Relaxed surfaces of Pd13Si2 (P-1)

Miller indices refer to the conventional cell with roughly a = 5.1 Å, b = 6.5 Å, c = 7.5 Å, alpha = 69.2°, beta = 79.2°, gamma = 80.9°. A slab's termination, or an adsorbate's site, needn't be the most stable one. Unless it was free, the lattice is the bulk crystal's, which may come from another functional.

A (11-2) slab (65 Pd and 10 Si atoms), relaxed in r2SCAN with the first 15 atoms held:
75
Lattice="7.5417 0 0 3.6273 12.9298 0 0 0 23.7858" pbc="T T F"
Si 5.799 1.271 11.665
Pd 5.553 10.802 11.712
Pd 1.009 1.894 11.796
Pd 7.058 6.328 11.787
Pd 10.307 9.906 11.83
Pd 3.707 2.376 11.862
Pd 4.283 5.315 11.905
Pd 2.216 7.184 11.893
Pd 7.69 9.054 11.881
Pd 8.267 11.993 11.924
Pd 1.667 4.463 11.955
Pd 4.916 8.041 11.999
Pd 10.965 12.474 11.99
Si 2.548 0.168 12.121
Pd 6.421 3.567 12.074
Pd 2.386 7.627 7.18
Pd 5.09 8.116 7.233
Pd 3.35 3.701 7.302
Pd 5.973 4.77 7.287
Pd 8.453 12.167 7.335
Pd 5.424 1.923 7.403
Pd 8.071 2.725 7.391
Pd 8.676 5.302 7.353
Pd 3.041 10.254 7.445
Pd 5.64 11.129 7.38
Pd 7.512 0.077 7.466
Pd 2.686 0.952 7.485
Si 3.915 5.946 7.627
Si 7.068 6.957 7.6
Pd 7.841 9.313 7.612
Si 4.53 10.639 9.371
Pd 5.472 6.319 9.501
Pd 7.271 11.248 9.525
Pd 2.169 2.767 9.559
Pd 4.875 3.623 9.647
Pd 2.791 5.467 9.609
Pd 8.303 7.259 9.553
Pd 3.376 8.402 9.601
Pd 9.983 11.751 9.622
Pd 4.32 0.887 9.711
Pd 6.926 1.769 9.675
Pd 7.567 4.484 9.697
Pd 6.059 8.891 9.694
Pd 1.538 0 9.826
Si 8.865 9.586 9.88
Si 3.109 4.782 13.905
Pd 6.808 1.439 13.96
Pd 4.026 0.552 14.075
Pd 5.915 5.478 14.092
Pd 4.406 9.885 14.089
Pd 7.099 10.746 14.139
Pd 5.047 12.599 14.111
Pd 1.991 2.618 14.164
Pd 8.598 5.966 14.185
Pd 3.671 7.11 14.233
Pd 9.182 8.902 14.176
Pd 9.805 11.602 14.227
Pd 4.703 3.12 14.261
Pd 6.502 8.05 14.285
Si 7.444 3.73 14.415
Pd 4.132 5.056 16.174
Si 4.905 7.412 16.186
Si 8.058 8.423 16.159
Pd 5.661 0.487 16.301
Pd 0.835 1.362 16.32
Pd 1.391 4.115 16.341
Pd 6.334 3.239 16.406
Pd 3.298 9.066 16.432
Pd 3.903 11.644 16.395
Pd 6.55 12.445 16.383
Pd 3.521 2.201 16.451
Pd 6.001 9.599 16.498
Pd 8.624 10.668 16.484
Pd 6.884 6.253 16.553
Pd 2.046 6.741 16.606

A (023) slab (65 Pd and 10 Si atoms), relaxed in r2SCAN:
75
Lattice="5.0112 0 0 0.3598 19.7674 0 0 0 23.8353" pbc="T T F"
Pd 3.956 12.531 7.114
Pd 3.931 0.92 7.398
Pd 0.259 6.221 7.448
Pd 2.73 10.163 7.414
Pd 1.779 19.496 7.401
Pd 1.632 16.729 7.531
Si 1.878 2.025 7.579
Pd 4.976 3.393 7.55
Pd 2.378 4.497 7.647
Pd 2.792 7.404 7.632
Pd 0.234 8.904 7.557
Pd 1.461 13.854 7.582
Pd 4.176 17.978 7.6
Pd 3.965 15.242 7.707
Si 0.685 11.241 7.839
Pd 4.162 5.086 9.541
Pd 2.214 11.947 9.523
Si 2.722 14.377 9.532
Pd 0.643 1.398 9.591
Pd 3.145 2.582 9.557
Pd 4.724 13.123 9.621
Pd 4.524 10.432 9.741
Pd 0.868 18.432 9.707
Si 1.121 3.872 9.797
Pd 1.948 9.137 9.784
Pd 0.733 15.647 9.81
Pd 3.423 19.62 9.773
Pd 1.715 6.325 9.863
Pd 3.156 16.838 9.905
Pd 4.313 7.732 9.976
Pd 2.55 4.362 11.727
Pd 1.466 13.625 11.665
Pd 3.911 14.769 11.7
Pd 4.97 2.946 11.77
Si 3.071 6.799 11.821
Pd 2.33 1.567 11.918
Pd 1.238 10.877 11.894
Pd 3.781 12.024 11.941
Pd 4.93 17.264 11.879
Pd 5.101 5.637 11.957
Si 1.948 16.102 12.015
Pd 4.7 0.187 12.065
Pd 1.108 8.132 12.136
Pd 2.469 18.539 12.109
Pd 3.553 9.276 12.17
Pd 1.863 6.063 13.93
Pd 0.706 15.169 13.859
Pd 4.286 7.254 14.025
Pd 3.304 16.576 13.973
Si 3.898 19.029 14.038
Pd 1.596 3.281 14.063
Pd 4.151 4.469 14.129
Pd 0.495 12.468 14.094
Pd 3.071 13.764 14.051
Pd 4.016 1.736 14.244
Pd 0.295 9.778 14.215
Pd 1.514 0.552 14.278
Si 2.297 8.524 14.303
Pd 2.805 10.954 14.312
Pd 0.857 17.815 14.295
Si 4.334 11.66 15.996
Pd 1.054 7.659 16.128
Pd 0.844 4.923 16.235
Pd 2.227 15.497 16.203
Pd 2.641 18.404 16.188
Si 2.781 1.109 16.256
Pd 3.387 6.172 16.304
Pd 3.558 9.047 16.254
Pd 4.785 13.997 16.278
Pd 5.055 19.508 16.285
Pd 0.728 2.213 16.437
Pd 3.24 3.405 16.434
Pd 2.289 12.738 16.421
Pd 4.761 16.68 16.387
Pd 1.063 10.37 16.722

A (1-21) slab (65 Pd and 10 Si atoms), relaxed in r2SCAN:
75
Lattice="8.2037 0 0 3.0083 12.3833 0 0 0 23.5025" pbc="T T F"
Pd 4.105 1.047 7.177
Pd 5.474 3.742 7.246
Pd 6.196 8.678 7.174
Pd 7.277 6.072 7.302
Pd 3.011 10.729 7.345
Pd 7.838 10.88 7.327
Pd 2.726 3.319 7.438
Si 4.999 6.019 7.442
Si 5.421 11.024 7.445
Pd 6.787 0.929 7.519
Pd 8.192 3.386 7.528
Pd 8.983 8.4 7.496
Pd 1.364 0.901 7.573
Pd 3.512 7.846 7.603
Pd 1.743 5.781 7.702
Pd 3.931 4.989 9.282
Pd 4.771 9.656 9.267
Si 2.63 2.048 9.369
Pd 5.686 7.13 9.426
Pd 6.252 12.124 9.41
Pd 4.972 2.207 9.465
Pd 6.723 4.55 9.626
Si 2.559 7.071 9.628
Pd 7.448 9.466 9.62
Pd 8.953 11.911 9.636
Pd 8.424 6.846 9.713
Pd 3.421 11.886 9.738
Pd 10.226 9.418 9.76
Pd 7.673 1.952 9.885
Pd 1.277 3.978 9.88
Pd 1.709 1.17 11.424
Pd 3.961 8.168 11.441
Pd 3.46 3.221 11.531
Pd 2.518 5.702 11.533
Si 3.393 10.494 11.598
Pd 5.753 10.646 11.635
Pd 5.206 5.636 11.705
Pd 4.458 0.638 11.751
Pd 6.719 8.023 11.798
Pd 6.172 3.013 11.867
Si 8.532 3.165 11.905
Pd 9.407 7.957 11.97
Pd 8.465 10.438 11.971
Pd 7.208 0.106 12.078
Pd 7.964 5.491 12.062
Pd 2.444 9.681 13.622
Pd 4.252 11.707 13.618
Pd 1.699 4.24 13.742
Pd 8.504 1.773 13.764
Pd 3.501 6.813 13.789
Pd 2.972 1.748 13.867
Pd 4.477 4.193 13.883
Si 9.366 6.588 13.875
Pd 5.202 9.109 13.877
Pd 6.953 11.452 14.038
Pd 5.673 1.535 14.093
Pd 6.239 6.529 14.076
Si 9.295 11.611 14.133
Pd 7.154 4.003 14.235
Pd 7.994 8.669 14.221
Pd 1.979 7.878 15.801
Pd 7.553 0.374 15.93
Pd 8.413 5.813 15.899
Pd 2.129 0.347 15.983
Pd 2.942 5.259 16.007
Pd 3.733 10.273 15.975
Si 6.504 2.635 16.057
Si 6.926 7.64 16.06
Pd 9.199 10.34 16.065
Pd 4.087 2.779 16.175
Pd 8.914 2.93 16.157
Pd 4.649 7.586 16.2
Pd 4.811 0.229 16.325
Pd 5.729 4.981 16.329
Pd 6.451 9.916 16.257

A (212) slab (65 Pd and 10 Si atoms), relaxed in r2SCAN:
75
Lattice="8.2037 0 0 2.9642 12.0349 0 0 0 24.2807" pbc="T T F"
Pd 2.05 4.773 7.439
Pd 4.798 6.683 7.385
Pd 9.291 9.315 7.438
Pd 3.442 2.267 7.484
Pd 7.777 11.687 7.471
Pd 8.245 6.874 7.594
Pd 6.192 1.996 7.686
Si 4.446 4.371 7.679
Si 2.4 7.172 7.741
Pd 3.791 9.296 7.711
Pd 0.71 2.222 7.805
Pd 6.556 9.175 7.785
Pd 5.107 11.768 7.766
Pd 6.798 4.641 7.979
Pd 10.557 11.726 8.144
Pd 3.425 5.704 9.581
Pd 4.924 3.337 9.69
Pd 3.965 0.818 9.789
Si 6.32 0.951 9.801
Pd 10.216 8.245 9.773
Si 3.398 10.371 9.792
Pd 8.516 10.526 9.754
Pd 2.232 3.206 9.851
Pd 8.901 5.567 9.86
Pd 4.877 7.921 9.872
Pd 7.514 7.993 10.032
Pd 1.15 0.663 10.129
Pd 7.668 3.004 10.115
Pd 5.737 10.444 10.119
Pd 6.202 5.528 10.595
Pd 10.212 11.551 11.546
Pd 3.512 9.222 11.842
Pd 5.736 2.037 11.942
Pd 3.981 4.396 11.964
Si 4.822 6.894 12.015
Pd 2.969 1.841 12.131
Pd 2.484 6.72 12.062
Pd 7.467 11.494 12.14
Pd 1.281 4.233 12.218
Pd 9 9.111 12.15
Si 7.147 4.058 12.266
Pd 7.988 6.557 12.317
Pd 6.233 8.916 12.339
Pd 8.458 1.73 12.438
Pd 4.722 11.436 12.735
Pd 5.767 5.425 13.686
Pd 6.232 0.508 14.162
Pd 4.455 2.96 14.249
Pd 4.301 7.949 14.165
Pd 2.616 10.289 14.152
Pd 7.093 3.031 14.409
Pd 3.068 5.386 14.421
Pd 9.737 7.747 14.43
Pd 3.453 0.427 14.526
Si 0.367 0.581 14.489
Pd 1.753 2.707 14.508
Si 5.649 10.002 14.48
Pd 8.004 10.135 14.492
Pd 7.045 7.616 14.591
Pd 8.544 5.248 14.7
Pd 4.377 11.261 16.137
Pd 5.171 6.312 16.302
Pd 5.413 1.778 16.496
Si 1.366 3.781 16.539
Pd 3.055 8.731 16.476
Pd 9.826 11.219 16.515
Pd 8.178 1.656 16.57
Si 7.523 6.581 16.602
Pd 5.778 8.956 16.595
Pd 3.724 4.078 16.687
Pd 2.678 1.637 16.842
Pd 1.716 6.18 16.841
Pd 8.527 8.686 16.796
Pd 7.156 11.3 16.81
Pd 7.171 4.27 16.896

A (131) slab (65 Pd and 10 Si atoms), relaxed in r2SCAN:
75
Lattice="8.2037 0 0 -0.0441 13.0241 0 0 0 23.0114" pbc="T T F"
Pd 1.51 1.417 7.23
Pd 3.376 3.633 7.194
Pd 4.053 12.131 7.165
Pd 6.176 1.28 7.343
Pd 7.757 8.792 7.252
Pd 6.057 4.016 7.426
Pd 2.433 6.354 7.416
Pd 5.741 6.785 7.449
Pd 0.606 4.287 7.497
Si 8.093 6.515 7.465
Pd 2.23 9.17 7.49
Pd 4.966 9.427 7.488
Pd 1.396 11.714 7.493
Si 3.844 1.379 7.581
Pd 6.847 11.434 7.575
Pd 4.312 5.27 9.242
Pd 8.177 0.125 9.314
Pd 7.457 2.711 9.423
Pd 1.929 2.916 9.397
Pd 7.15 5.488 9.407
Pd 0.988 7.534 9.379
Si 5.643 10.535 9.413
Pd 5.401 12.851 9.43
Pd 2.731 0.316 9.488
Pd 4.714 2.491 9.529
Si 1.943 5.284 9.513
Pd 3.723 7.912 9.454
Pd 0.396 10.258 9.48
Pd 3.265 10.689 9.467
Pd 6.494 8.339 9.695
Pd 6.941 11.469 11.26
Si 3.289 1.603 11.445
Pd 3.356 3.973 11.401
Pd 0.573 4.321 11.402
Pd 6.341 1.264 11.524
Pd 0.895 1.567 11.517
Pd 6.033 4.113 11.491
Pd 5.115 6.698 11.521
Pd 2.049 9.244 11.495
Pd 4.807 9.547 11.487
Pd 1.45 11.918 11.506
Pd 2.372 6.49 11.609
Pd 7.792 6.838 11.61
Si 7.859 9.208 11.566
Pd 4.162 12.367 11.751
Pd 4.654 2.472 13.317
Pd 7.883 0.122 13.544
Pd 2.548 0.553 13.531
Si 1.001 5.527 13.499
Pd 6.434 8.32 13.483
Pd 0.213 10.496 13.523
Si 5.505 0.276 13.599
Pd 7.425 2.899 13.558
Pd 1.956 3.277 13.632
Pd 3.998 5.323 13.604
Pd 1.015 7.895 13.614
Pd 3.691 8.1 13.588
Pd 5.703 10.984 13.581
Pd 2.971 10.686 13.697
Pd 6.836 5.541 13.769
Si 7.304 9.432 15.43
Pd 4.257 12.402 15.436
Pd 6.182 1.384 15.524
Pd 0.714 1.642 15.521
Si 3.055 4.296 15.547
Pd 2.338 6.524 15.514
Pd 1.504 12.121 15.519
Pd 5.407 4.027 15.563
Pd 0.511 4.457 15.596
Pd 5.091 6.795 15.585
Pd 4.972 9.531 15.669
Pd 3.391 2.019 15.759
Pd 7.772 7.178 15.817
Pd 1.434 9.395 15.782
Pd 7.051 11.704 15.847

A (012) slab (78 Pd and 12 Si atoms), relaxed in r2SCAN:
90
Lattice="10.0225 0 0 0.6818 12.3758 0 0 0 24.9516" pbc="T T F"
Pd 10.516 12.193 7.34
Pd 3.042 8.177 7.45
Pd 7.91 8.187 7.602
Pd 10.479 9.365 7.694
Pd 2.847 10.876 7.736
Pd 5.476 9.532 7.822
Pd 8.076 10.937 7.805
Pd 6.75 5.913 8.331
Pd 1.8 5.989 8.285
Si 9.76 7.089 8.381
Pd 9.328 4.772 8.491
Si 4.717 7.078 8.532
Pd 4.271 4.731 8.656
Pd 9.288 2.094 8.928
Pd 6.8 3.284 8.941
Pd 1.783 3.38 8.944
Pd 4.221 2.095 9.01
Pd 1.634 0.723 9.2
Pd 6.49 0.569 9.423
Pd 4.747 11.745 9.514
Si 1.633 10.246 9.579
Si 6.704 10.442 9.653
Pd 3.713 9.179 9.902
Pd 8.78 9.328 9.905
Pd 9.986 11.819 9.866
Pd 1.179 7.983 10.111
Pd 6.255 8.051 10.077
Pd 8.609 6.68 10.409
Pd 3.537 6.569 10.551
Pd 0.98 5.293 10.803
Pd 5.965 5.299 10.846
Pd 8.466 4.078 11.019
Pd 3.214 1.239 11.326
Pd 8.167 1.454 11.288
Pd 5.692 2.583 11.337
Pd 3.33 3.944 11.261
Pd 0.764 2.488 11.364
Pd 2.697 11.26 11.488
Si 5.255 0.194 11.71
Pd 7.918 11.294 11.663
Pd 5.427 10.113 11.803
Si 0.037 0.178 12.04
Pd 10.39 9.982 11.99
Pd 2.777 8.542 12.383
Pd 7.807 8.607 12.35
Pd 10.238 7.314 12.601
Pd 5.246 7.379 12.568
Si 7.304 3.367 12.912
Pd 7.656 5.939 12.961
Pd 2.596 5.807 13.148
Si 2.086 3.351 13.241
Pd 10.127 4.626 13.289
Pd 5.325 4.661 13.464
Pd 1.649 0.962 13.615
Pd 6.577 1.057 13.588
Pd 4.127 2.306 13.626
Pd 9.196 2.091 13.663
Pd 4.693 11.977 13.691
Pd 9.58 11.842 13.933
Pd 2.058 10.622 14.106
Pd 7.043 10.628 14.149
Pd 4.486 9.352 14.401
Pd 9.436 9.241 14.543
Pd 6.844 7.938 14.841
Pd 1.767 7.87 14.875
Pd 9.265 6.593 15.047
Pd 4.309 6.742 15.049
Pd 8.059 4.102 15.085
Si 1.319 5.479 15.299
Pd 3.276 4.176 15.437
Si 6.39 5.674 15.373
Pd 0.851 2.976 15.528
Pd 5.706 2.822 15.752
Pd 3.12 1.45 15.942
Pd 5.558 0.165 16.008
Pd 0.54 0.261 16.011
Pd 8.075 1.451 16.023
Pd 3.752 11.19 16.296
Si 3.306 8.842 16.419
Pd 8.717 11.149 16.461
Si 8.285 8.832 16.57
Pd 1.272 10.007 16.62
Pd 6.223 9.932 16.666
Pd 9.969 4.984 17.147
Pd 2.547 6.388 17.13
Pd 5.175 5.045 17.216
Pd 7.567 6.556 17.257
Pd 10.135 7.734 17.35
Pd 4.98 7.744 17.501
Pd 7.529 3.728 17.611

A (111) slab (78 Pd and 12 Si atoms), relaxed in r2SCAN:
90
Lattice="7.92 0 0 -1.3162 13.5609 0 0 0 26.6044" pbc="T T F"
Pd 6.514 13.403 7.391
Pd 0.358 11.337 7.82
Pd 5.289 4.623 7.895
Pd 4.126 2.097 7.952
Pd 0.139 6.119 7.957
Pd -0.666 8.804 8.016
Pd 3.756 13.055 7.958
Pd 2.368 4.202 8.064
Pd 5.559 11.009 8.193
Pd -0.236 3.532 8.634
Pd 2.875 10.566 8.598
Si 1.535 13.114 8.721
Pd 1.591 1.511 8.86
Si 6.021 6.634 8.937
Pd 4.691 8.529 8.889
Pd 2.046 7.973 9.097
Pd 6.736 1.139 9.488
Si 5.427 3.048 9.637
Pd 3.787 6.014 9.592
Si 0.749 9.825 9.665
Pd -0.696 12.715 9.887
Pd 4.184 0.667 10.288
Pd 1.264 5.284 10.322
Pd -0.225 7.489 10.347
Pd 3.065 3.181 10.464
Pd 4.561 12.087 10.496
Pd 6.379 9.971 10.602
Pd 6.457 4.948 10.706
Pd 1.785 11.725 10.795
Pd 0.269 2.795 11.233
Pd 3.483 9.592 11.189
Pd 5.25 7.468 11.502
Pd 2.016 0.681 11.898
Pd 5.393 2.485 11.947
Pd 2.404 7.142 11.975
Pd 0.804 9.324 12.047
Pd 7.138 0.346 12.148
Pd 4.123 5.058 12.104
Pd -0.442 11.792 12.318
Si 2.857 2.679 12.778
Pd 3.239 13.265 12.759
Pd 1.517 4.588 12.946
Pd -0.244 6.815 12.894
Si 6.418 9.121 12.894
Pd 5.02 11.075 13.058
Pd 6.813 4.293 13.546
Si 5.415 6.247 13.711
Pd 4.157 8.553 13.711
Pd 2.396 10.78 13.658
Pd 0.674 2.103 13.845
Si 1.056 12.689 13.826
Pd 4.355 3.576 14.287
Pd 6.011 1.461 14.457
Pd -0.21 10.31 14.5
Pd 3.109 6.044 14.557
Pd 1.509 8.226 14.629
Pd 3.214 1.126 14.707
Pd 6.44 12.883 14.657
Pd 6.583 7.9 15.103
Pd 0.43 5.776 15.415
Pd 3.644 12.573 15.372
Pd 2.128 3.643 15.809
Pd 5.376 10.421 15.898
Pd 5.454 5.397 16.002
Pd 7.272 3.281 16.108
Pd 0.848 12.187 16.14
Pd 1.046 1.141 16.316
Pd 4.138 7.88 16.257
Pd 2.649 10.084 16.282
Pd 4.61 2.653 16.718
Si 3.164 5.543 16.939
Pd 0.126 9.354 17.012
Si 6.406 12.32 16.967
Pd 6.414 0.668 17.117
Pd 1.867 7.395 17.507
Pd 3.638 0.296 17.745
Pd 7.142 6.839 17.715
Si 5.812 8.734 17.667
Si 2.378 2.254 17.884
Pd 1.038 4.802 18.006
Pd 4.149 11.836 17.97
Pd 6.274 4.359 18.411
Pd 1.545 11.166 18.54
Pd 0.157 2.313 18.646
Pd 4.579 6.564 18.588
Pd 3.774 9.249 18.647
Pd 6.544 10.745 18.71
Pd -0.213 13.271 18.652
Pd 3.555 4.031 18.784
Pd 5.319 1.965 19.213
